Relaxed structures from a DFT study of the fcc Cu(111) / fcc Rh(111) junction

They can include metastable forms and reference structures, such as a clean host or a free molecule. Learned potentials proposed many of the starting structures, and made any amorphous part.

The stack (Cu65Rh60), relaxed in r2SCAN under constraints:
125
Lattice="9.2129 0 0 -4.6064 7.9786 0 0 0 33" pbc="T T F"
Cu 5.315 0.205 6.5
Cu 2.835 0.818 6.5
Cu 0.354 1.432 6.5
Cu 7.087 2.046 6.5
Cu 4.606 2.66 6.5
Cu 2.126 3.273 6.5
Cu -0.354 3.887 6.5
Cu 6.378 4.501 6.5
Cu 3.898 5.114 6.5
Cu 1.417 5.728 6.5
Cu -1.063 6.342 6.5
Cu -3.543 6.956 6.5
Cu 3.189 7.569 6.5
Cu 1.417 0.409 8.549
Cu 8.15 1.023 8.549
Cu 5.669 1.637 8.549
Cu 3.189 2.25 8.549
Cu 0.709 2.864 8.549
Cu -1.772 3.478 8.549
Cu 4.961 4.092 8.549
Cu 2.48 4.705 8.549
Cu 0 5.319 8.549
Cu -2.48 5.933 8.549
Cu 4.252 6.547 8.549
Cu 1.772 7.16 8.549
Cu -0.709 7.774 8.549
Cu 0.009 0.011 10.597
Cu 6.737 0.619 10.574
Cu 4.248 1.226 10.575
Cu 1.785 1.854 10.592
Cu -0.692 2.464 10.585
Cu 6.013 3.073 10.58
Cu 3.533 3.707 10.592
Cu 1.059 4.308 10.604
Cu -1.433 4.898 10.592
Cu 5.292 5.529 10.596
Cu 2.822 6.153 10.61
Cu 0.341 6.741 10.587
Cu -2.136 7.349 10.58
Cu 5.327 0.18 12.581
Cu 2.832 0.756 12.596
Cu 0.401 1.457 12.648
Cu 7.12 2.066 12.584
Cu 4.567 2.672 12.598
Cu 6.325 4.495 12.632
Cu -1.076 6.296 12.64
Cu 3.217 7.609 12.646
Cu 2.116 3.301 12.661
Cu -0.352 3.906 12.659
Cu 3.859 5.153 12.686
Cu 1.408 5.74 12.684
Cu -3.559 6.945 12.656
Rh 5.703 1.643 14.644
Cu -1.817 3.53 14.645
Cu -0.603 7.676 14.641
Cu 1.41 0.353 14.724
Cu 8.231 1.137 14.682
Rh 3.139 2.151 14.699
Cu 4.837 4.093 14.724
Cu 1.886 7.19 14.68
Cu 0.653 2.925 14.751
Cu 2.446 4.704 14.791
Cu 0.029 5.334 14.801
Rh -2.516 5.897 14.792
Cu 4.212 6.595 14.785
Rh 7.917 0.192 16.946
Rh 3.302 0.317 16.946
Rh 1.034 1.587 16.925
Rh -1.247 2.875 16.946
Cu 3.355 5.578 16.945
Rh 3.378 3.022 17.018
Rh 1.026 4.278 16.978
Cu 5.726 4.286 16.959
Cu -1.275 5.56 16.987
Rh -3.582 6.886 16.961
Rh 0.955 6.891 16.956
Rh 5.628 1.6 17.066
Rh 0.248 0.266 19.126
Rh 4.849 0.257 19.143
Rh 7.161 1.597 19.146
Rh 0.253 2.93 19.144
Rh 4.869 5.585 19.147
Rh -2.054 6.908 19.144
Rh 2.555 1.612 19.151
Rh 4.863 2.94 19.159
Rh -2.04 4.252 19.155
Rh 2.561 4.272 19.166
Rh 0.252 5.58 19.167
Rh 2.551 6.902 19.152
Rh 1.778 0.269 21.353
Rh 6.388 0.268 21.365
Rh -0.521 1.606 21.364
Rh 4.083 1.6 21.366
Rh 1.787 2.932 21.367
Rh 6.394 2.931 21.37
Rh -0.516 4.259 21.371
Rh 4.091 4.264 21.363
Rh -2.819 5.589 21.359
Rh 1.787 5.593 21.377
Rh -0.52 6.919 21.362
Rh 4.089 6.923 21.356
Rh 3.323 0.271 23.549
Rh 7.929 0.271 23.549
Rh 1.019 1.601 23.549
Rh 5.626 1.601 23.549
Rh -1.284 2.931 23.549
Rh 3.323 2.931 23.549
Rh 1.019 4.26 23.549
Rh 5.626 4.26 23.549
Rh -1.284 5.59 23.549
Rh 3.323 5.59 23.549
Rh -3.587 6.92 23.549
Rh 1.019 6.92 23.549
Rh 0.252 0.271 25.756
Rh 4.858 0.271 25.756
Rh 2.555 1.601 25.756
Rh 7.161 1.601 25.756
Rh 0.252 2.931 25.756
Rh 4.858 2.931 25.756
Rh -2.051 4.26 25.756
Rh 2.555 4.26 25.756
Rh 0.252 5.59 25.756
Rh 4.858 5.59 25.756
Rh -2.051 6.92 25.756
Rh 2.555 6.92 25.756

The stack (Cu65Rh60), relaxed in r2SCAN under constraints:
125
Lattice="9.2129 0 0 -4.6064 7.9786 0 0 0 33" pbc="T T F"
Cu 5.315 0.205 6.5
Cu 2.835 0.818 6.5
Cu 0.354 1.432 6.5
Cu 7.087 2.046 6.5
Cu 4.606 2.66 6.5
Cu 2.126 3.273 6.5
Cu -0.354 3.887 6.5
Cu 6.378 4.501 6.5
Cu 3.898 5.114 6.5
Cu 1.417 5.728 6.5
Cu -1.063 6.342 6.5
Cu -3.543 6.956 6.5
Cu 3.189 7.569 6.5
Cu 1.417 0.409 8.549
Cu 8.15 1.023 8.549
Cu 5.669 1.637 8.549
Cu 3.189 2.25 8.549
Cu 0.709 2.864 8.549
Cu -1.772 3.478 8.549
Cu 4.961 4.092 8.549
Cu 2.48 4.705 8.549
Cu 0 5.319 8.549
Cu -2.48 5.933 8.549
Cu 4.252 6.547 8.549
Cu 1.772 7.16 8.549
Cu -0.709 7.774 8.549
Cu 0.005 0.02 10.597
Cu 6.73 0.626 10.582
Cu 4.245 1.226 10.581
Cu 1.78 1.848 10.605
Cu -0.69 2.461 10.591
Cu 6.012 3.073 10.581
Cu 3.53 3.704 10.588
Cu 1.062 4.303 10.6
Cu -1.426 4.898 10.59
Cu 5.293 5.542 10.582
Cu 2.819 6.164 10.591
Cu 0.337 6.746 10.588
Cu -2.134 7.356 10.594
Cu 5.321 0.178 12.601
Cu 2.835 0.765 12.638
Cu 7.122 2.076 12.599
Cu 4.559 2.671 12.599
Cu 6.316 4.531 12.598
Cu 3.848 5.164 12.638
Cu -1.082 6.297 12.648
Cu 3.208 7.617 12.641
Cu 0.394 1.444 12.679
Cu 2.121 3.281 12.666
Cu -0.338 3.893 12.659
Cu 1.41 5.74 12.65
Cu -3.565 6.968 12.659
Rh 5.693 1.641 14.648
Cu 4.811 4.126 14.647
Cu 8.234 1.09 14.734
Rh -1.845 3.571 14.716
Cu 2.444 4.69 14.732
Cu 0.073 5.343 14.746
Cu -2.556 5.95 14.72
Cu 4.246 6.594 14.75
Cu 1.892 7.183 14.683
Cu -0.629 7.646 14.676
Cu 1.437 0.344 14.785
Rh 3.144 2.147 14.764
Cu 0.67 2.884 14.773
Cu 7.919 0.175 16.937
Cu 1.043 1.578 16.921
Rh -1.273 5.547 16.92
Rh 3.359 5.561 16.95
Rh 0.953 6.883 16.945
Rh 3.286 0.321 16.968
Rh -1.212 2.798 17.013
Rh 1.062 4.222 16.958
Rh 5.716 4.224 16.953
Rh -3.584 6.902 16.954
Rh 5.642 1.562 17.072
Cu 3.364 2.969 17.052
Rh 0.267 0.241 19.142
Rh 4.868 0.24 19.144
Rh 4.873 5.555 19.128
Rh -2.038 6.896 19.13
Rh 2.571 6.881 19.133
Rh 2.568 1.574 19.175
Rh 7.194 1.559 19.163
Rh 0.288 2.891 19.155
Rh 4.888 2.906 19.165
Rh -2.015 4.222 19.167
Rh 2.57 4.228 19.171
Rh 0.272 5.553 19.153
Rh 1.808 0.232 21.37
Rh 6.416 0.228 21.362
Rh -0.488 1.561 21.365
Rh 4.114 1.567 21.372
Rh 1.811 2.892 21.372
Rh 6.421 2.894 21.378
Rh -0.493 4.225 21.368
Rh 4.11 4.226 21.366
Rh -2.801 5.554 21.358
Rh 1.805 5.555 21.376
Rh -0.497 6.881 21.361
Rh 4.108 6.882 21.356
Rh 3.345 0.235 23.552
Rh 7.952 0.235 23.552
Rh 1.042 1.565 23.552
Rh 5.649 1.565 23.552
Rh -1.261 2.894 23.552
Rh 3.345 2.894 23.552
Rh 1.042 4.224 23.552
Rh 5.649 4.224 23.552
Rh -1.261 5.554 23.552
Rh 3.345 5.554 23.552
Rh -3.564 6.884 23.552
Rh 1.042 6.884 23.552
Rh 0.274 0.235 25.759
Rh 4.881 0.235 25.759
Rh 2.578 1.565 25.759
Rh 7.184 1.565 25.759
Rh 0.274 2.894 25.759
Rh 4.881 2.894 25.759
Rh -2.029 4.224 25.759
Rh 2.578 4.224 25.759
Rh 0.274 5.554 25.759
Rh 4.881 5.554 25.759
Rh -2.029 6.884 25.759
Rh 2.578 6.884 25.759

The stack (Cu65Rh60), relaxed in r2SCAN under constraints:
125
Lattice="9.2129 0 0 -4.6064 7.9786 0 0 0 33" pbc="T T F"
Cu 5.315 0.205 6.5
Cu 2.835 0.818 6.5
Cu 0.354 1.432 6.5
Cu 7.087 2.046 6.5
Cu 4.606 2.66 6.5
Cu 2.126 3.273 6.5
Cu -0.354 3.887 6.5
Cu 6.378 4.501 6.5
Cu 3.898 5.114 6.5
Cu 1.417 5.728 6.5
Cu -1.063 6.342 6.5
Cu -3.543 6.956 6.5
Cu 3.189 7.569 6.5
Cu 1.417 0.409 8.549
Cu 8.15 1.023 8.549
Cu 5.669 1.637 8.549
Cu 3.189 2.25 8.549
Cu 0.709 2.864 8.549
Cu -1.772 3.478 8.549
Cu 4.961 4.092 8.549
Cu 2.48 4.705 8.549
Cu 0 5.319 8.549
Cu -2.48 5.933 8.549
Cu 4.252 6.547 8.549
Cu 1.772 7.16 8.549
Cu -0.709 7.774 8.549
Cu 0.009 0.012 10.594
Cu 6.737 0.627 10.575
Cu 4.247 1.224 10.577
Cu 1.785 1.848 10.593
Cu -0.691 2.467 10.589
Cu 6.015 3.075 10.583
Cu 3.532 3.703 10.587
Cu 1.058 4.306 10.603
Cu -1.43 4.902 10.597
Cu 5.301 5.528 10.594
Cu 2.821 6.158 10.598
Cu 0.343 6.745 10.583
Cu -2.132 7.36 10.589
Cu 5.334 0.184 12.585
Cu 2.838 0.776 12.629
Cu 0.396 1.453 12.646
Cu 7.126 2.077 12.596
Cu 4.566 2.665 12.594
Cu 6.343 4.494 12.643
Cu 3.855 5.154 12.647
Cu -1.07 6.311 12.64
Cu 3.215 7.61 12.635
Cu 2.118 3.289 12.655
Cu -0.354 3.908 12.673
Cu 1.403 5.743 12.666
Cu -3.55 6.951 12.651
Rh 5.706 1.654 14.638
Cu 1.412 0.359 14.736
Cu 8.236 1.135 14.679
Cu 0.658 2.916 14.736
Cu -1.8 3.528 14.719
Cu 4.825 4.102 14.654
Cu 2.428 4.695 14.73
Cu 4.222 6.589 14.739
Cu 1.892 7.192 14.682
Cu -0.597 7.685 14.655
Rh 3.142 2.162 14.755
Cu 0.035 5.337 14.794
Rh -2.501 5.903 14.789
Rh 7.9 0.197 16.932
Rh 1.007 1.6 16.937
Rh 3.325 5.556 16.944
Rh 3.286 0.321 16.956
Cu -1.25 2.86 16.957
Cu 3.356 2.991 17.043
Rh 1.019 4.217 16.958
Rh 5.718 4.228 16.96
Cu -1.257 5.527 16.98
Rh -3.593 6.896 16.952
Rh 0.936 6.896 16.952
Rh 5.613 1.596 17.063
Rh 4.835 0.242 19.137
Rh 0.239 0.256 19.124
Rh 0.239 2.912 19.15
Rh 4.859 5.565 19.124
Rh -2.066 6.9 19.141
Rh 2.529 6.884 19.14
Rh 2.542 1.59 19.158
Rh 7.162 1.574 19.152
Rh 4.862 2.918 19.163
Rh -2.045 4.233 19.166
Rh 2.545 4.238 19.168
Rh 0.237 5.556 19.151
Rh 4.072 6.896 21.346
Rh 1.768 0.249 21.361
Rh 6.377 0.241 21.36
Rh -0.53 1.577 21.361
Rh 4.074 1.572 21.363
Rh 1.775 2.908 21.369
Rh 6.383 2.904 21.372
Rh -0.528 4.238 21.362
Rh 4.08 4.239 21.357
Rh -2.833 5.564 21.362
Rh 1.774 5.563 21.373
Rh -0.539 6.892 21.356
Rh 3.309 0.247 23.546
Rh 7.916 0.247 23.546
Rh 1.006 1.577 23.546
Rh 5.612 1.577 23.546
Rh -1.297 2.907 23.546
Rh 3.309 2.907 23.546
Rh 1.006 4.236 23.546
Rh 5.613 4.236 23.546
Rh -1.297 5.566 23.546
Rh 3.309 5.566 23.546
Rh -3.6 6.896 23.546
Rh 1.006 6.896 23.546
Rh 0.238 0.247 25.753
Rh 4.845 0.247 25.753
Rh 2.542 1.577 25.753
Rh 7.148 1.577 25.753
Rh 0.238 2.907 25.753
Rh 4.845 2.907 25.753
Rh -2.065 4.236 25.753
Rh 2.542 4.236 25.753
Rh 0.238 5.566 25.753
Rh 4.845 5.566 25.753
Rh -2.065 6.896 25.753
Rh 2.542 6.896 25.753
